Relaxed structures: NaHF2

Films of NaHF2 with (001) faces were cut to different thicknesses. Each has the bulk's composition, and bare surfaces. The in-plane lattice was held at the bulk's, and all atoms relaxed.

The (001) surface of NaHF2 (Pnnm), 5.2 Å film, relaxed in HSE06 (VASP):
12
Lattice="4.7281 0 0 0 5.5655 0 0 0 16.4416" pbc="T T F"
H 2.364 0 6.526
F 3.208 0.759 6.546
F 1.521 4.806 6.546
Na 2.364 2.783 6.627
Na 0 0 8.221
F 0.914 2.118 8.221
H 0 2.783 8.221
F 3.815 3.447 8.221
Na 2.364 2.783 9.815
H 2.364 0 9.916
F 3.208 0.759 9.896
F 1.521 4.806 9.896

The (001) surface of NaHF2 (Pnnm), 5.2 Å film, relaxed in PBEsol (GPAW):
12
Lattice="4.7163 0 0 0 5.5557 0 0 0 16.4416" pbc="T T F"
H 2.358 0 6.529
F 3.215 0.761 6.545
F 1.501 4.795 6.545
Na 2.358 2.778 6.621
Na 0 0 8.221
F 0.921 2.105 8.221
H 0 2.778 8.221
F 3.795 3.451 8.221
Na 2.358 2.778 9.82
H 2.358 0 9.913
F 3.215 0.761 9.896
F 1.501 4.795 9.896

The (001) surface of NaHF2 (Pnnm), 5.2 Å film, relaxed in r2SCAN (VASP):
12
Lattice="4.6828 0 0 0 5.4644 0 0 0 16.4416" pbc="T T F"
H 2.341 0 6.577
F 3.209 0.74 6.59
Na 2.341 2.732 6.642
F 1.474 4.725 6.59
Na 0 0 8.221
F 0.922 2.07 8.221
H 0 2.732 8.221
F 3.761 3.395 8.221
Na 2.341 2.732 9.799
H 2.341 0 9.864
F 3.209 0.74 9.852
F 1.474 4.725 9.852

The (001) surface of NaHF2 (Pnnm), 6.9 Å film, relaxed in HSE06 (VASP):
16
Lattice="4.7281 0 0 0 5.5655 0 0 0 18.1624" pbc="T T F"
H 2.364 0 6.432
F 3.192 0.774 6.469
F 1.536 4.791 6.469
Na 2.364 2.783 6.78
Na 0 0 8.01
F 0.913 2.112 8.346
F 3.815 3.453 8.346
H 0 2.783 8.37
H 2.364 0 9.792
F 3.277 0.67 9.817
F 1.451 4.895 9.817
Na 2.364 2.783 10.152
Na 0 0 11.382
F 0.828 2.008 11.693
H 0 2.783 11.73
F 3.9 3.557 11.693

The (001) surface of NaHF2 (Pnnm), 6.9 Å film, relaxed in PBEsol (GPAW):
16
Lattice="4.7163 0 0 0 5.5557 0 0 0 18.1624" pbc="T T F"
H 2.358 0 6.412
F 3.201 0.775 6.447
F 1.515 4.781 6.447
Na 2.358 2.778 6.763
Na 0 0 8.008
F 0.923 2.102 8.341
F 3.794 3.454 8.341
H 0 2.778 8.366
H 2.358 0 9.796
F 3.281 0.676 9.821
F 1.436 4.879 9.821
Na 2.358 2.778 10.155
Na 0 0 11.4
F 0.843 2.003 11.716
F 3.873 3.553 11.716
H 0 2.778 11.75

The (001) surface of NaHF2 (Pnnm), 6.9 Å film, relaxed in r2SCAN (VASP):
16
Lattice="4.6828 0 0 0 5.4644 0 0 0 18.1624" pbc="T T F"
H 2.341 0 6.5
F 3.195 0.753 6.53
F 1.488 4.711 6.53
Na 2.341 2.732 6.789
Na 0 0 8.061
F 0.923 2.067 8.359
H 0 2.732 8.386
F 3.76 3.398 8.359
H 2.341 0 9.777
F 3.265 0.666 9.803
F 1.418 4.799 9.803
Na 2.341 2.732 10.101
Na 0 0 11.373
F 0.853 1.979 11.633
F 3.83 3.486 11.633
H 0 2.732 11.663

The (001) surface of NaHF2 (Pnnm), 8.6 Å film, relaxed in HSE06 (VASP):
20
Lattice="4.7281 0 0 0 5.5655 0 0 0 19.8831" pbc="T T F"
H 2.364 0 6.495
F 3.205 0.761 6.521
F 1.523 4.804 6.521
Na 2.364 2.783 6.667
Na 0 0 8.136
F 0.92 2.125 8.249
F 3.808 3.441 8.249
H 0 2.783 8.262
H 2.364 0 9.942
F 3.299 0.645 9.942
Na 2.364 2.783 9.942
F 1.429 4.92 9.942
F 0.92 2.125 11.634
H 0 2.783 11.621
F 3.808 3.441 11.634
Na 0 0 11.747
Na 2.364 2.783 13.216
H 2.364 0 13.388
F 3.205 0.761 13.362
F 1.523 4.804 13.362

The (001) surface of NaHF2 (Pnnm), 8.6 Å film, relaxed in PBEsol (GPAW):
20
Lattice="4.7163 0 0 0 5.5557 0 0 0 19.8831" pbc="T T F"
H 2.358 0 6.499
F 3.212 0.763 6.522
F 1.504 4.792 6.522
Na 2.358 2.778 6.664
Na 0 0 8.14
F 0.927 2.111 8.254
H 0 2.778 8.268
F 3.789 3.444 8.254
H 2.358 0 9.942
F 3.302 0.651 9.942
Na 2.358 2.778 9.942
F 1.414 4.904 9.942
F 0.927 2.111 11.629
H 0 2.778 11.615
F 3.789 3.444 11.629
Na 0 0 11.743
Na 2.358 2.778 13.219
H 2.358 0 13.384
F 3.212 0.763 13.361
F 1.504 4.792 13.361

The (001) surface of NaHF2 (Pnnm), 8.6 Å film, relaxed in r2SCAN (VASP):
20
Lattice="4.6828 0 0 0 5.4644 0 0 0 19.8831" pbc="T T F"
H 2.341 0 6.59
F 3.206 0.742 6.608
F 1.477 4.723 6.608
Na 2.341 2.732 6.715
Na 0 0 8.196
F 0.926 2.074 8.288
H 0 2.732 8.303
F 3.756 3.391 8.288
H 2.341 0 9.942
F 3.282 0.647 9.942
Na 2.341 2.732 9.942
F 1.401 4.818 9.942
F 0.926 2.074 11.595
H 0 2.732 11.58
F 3.756 3.391 11.595
Na 0 0 11.687
Na 2.341 2.732 13.168
H 2.341 0 13.293
F 3.206 0.742 13.275
F 1.477 4.723 13.275

The (001) surface of NaHF2 (Pnnm), 10.3 Å film, relaxed in HSE06 (VASP):
24
Lattice="4.7281 0 0 0 5.5655 0 0 0 21.6039" pbc="T T F"
H 2.364 0 6.462
F 3.199 0.767 6.494
F 1.529 4.799 6.494
Na 2.364 2.783 6.726
Na 0 0 8.072
F 0.92 2.123 8.309
H 0 2.783 8.327
F 3.808 3.443 8.309
H 2.364 0 9.854
F 3.295 0.649 9.865
F 1.433 4.917 9.865
Na 2.364 2.783 10.058
Na 0 0 11.546
F 0.931 2.134 11.739
H 0 2.783 11.75
F 3.797 3.431 11.739
H 2.364 0 13.277
F 3.284 0.66 13.295
F 1.444 4.906 13.295
Na 2.364 2.783 13.532
Na 0 0 14.878
F 0.835 2.016 15.11
H 0 2.783 15.141
F 3.893 3.55 15.11

The (001) surface of NaHF2 (Pnnm), 10.3 Å film, relaxed in PBEsol (GPAW):
24
Lattice="4.7163 0 0 0 5.5557 0 0 0 21.6039" pbc="T T F"
H 2.358 0 6.431
F 3.206 0.769 6.462
F 1.51 4.786 6.462
Na 2.358 2.778 6.716
Na 0 0 8.053
F 0.928 2.11 8.308
H 0 2.778 8.328
F 3.789 3.446 8.308
H 2.358 0 9.842
F 3.298 0.655 9.853
F 1.418 4.901 9.853
Na 2.358 2.778 10.05
Na 0 0 11.553
F 0.94 2.123 11.751
H 0 2.778 11.762
F 3.776 3.433 11.751
H 2.358 0 13.276
F 3.286 0.668 13.296
F 1.43 4.888 13.296
Na 2.358 2.778 13.551
Na 0 0 14.888
F 0.848 2.008 15.142
F 3.868 3.547 15.142
H 0 2.778 15.173

The (001) surface of NaHF2 (Pnnm), 10.3 Å film, relaxed in r2SCAN (VASP):
24
Lattice="4.6828 0 0 0 5.4644 0 0 0 21.6039" pbc="T T F"
H 2.341 0 6.559
F 3.2 0.749 6.585
F 1.483 4.716 6.585
Na 2.341 2.732 6.79
Na 0 0 8.136
F 0.926 2.072 8.366
H 0 2.732 8.388
F 3.757 3.393 8.366
H 2.341 0 9.868
F 3.277 0.651 9.88
F 1.406 4.813 9.88
Na 2.341 2.732 10.062
Na 0 0 11.542
F 0.936 2.081 11.724
H 0 2.732 11.736
F 3.747 3.384 11.724
H 2.341 0 13.216
F 3.267 0.661 13.237
F 1.415 4.804 13.237
Na 2.341 2.732 13.468
Na 0 0 14.814
F 0.858 1.984 15.019
H 0 2.732 15.045
F 3.825 3.481 15.019
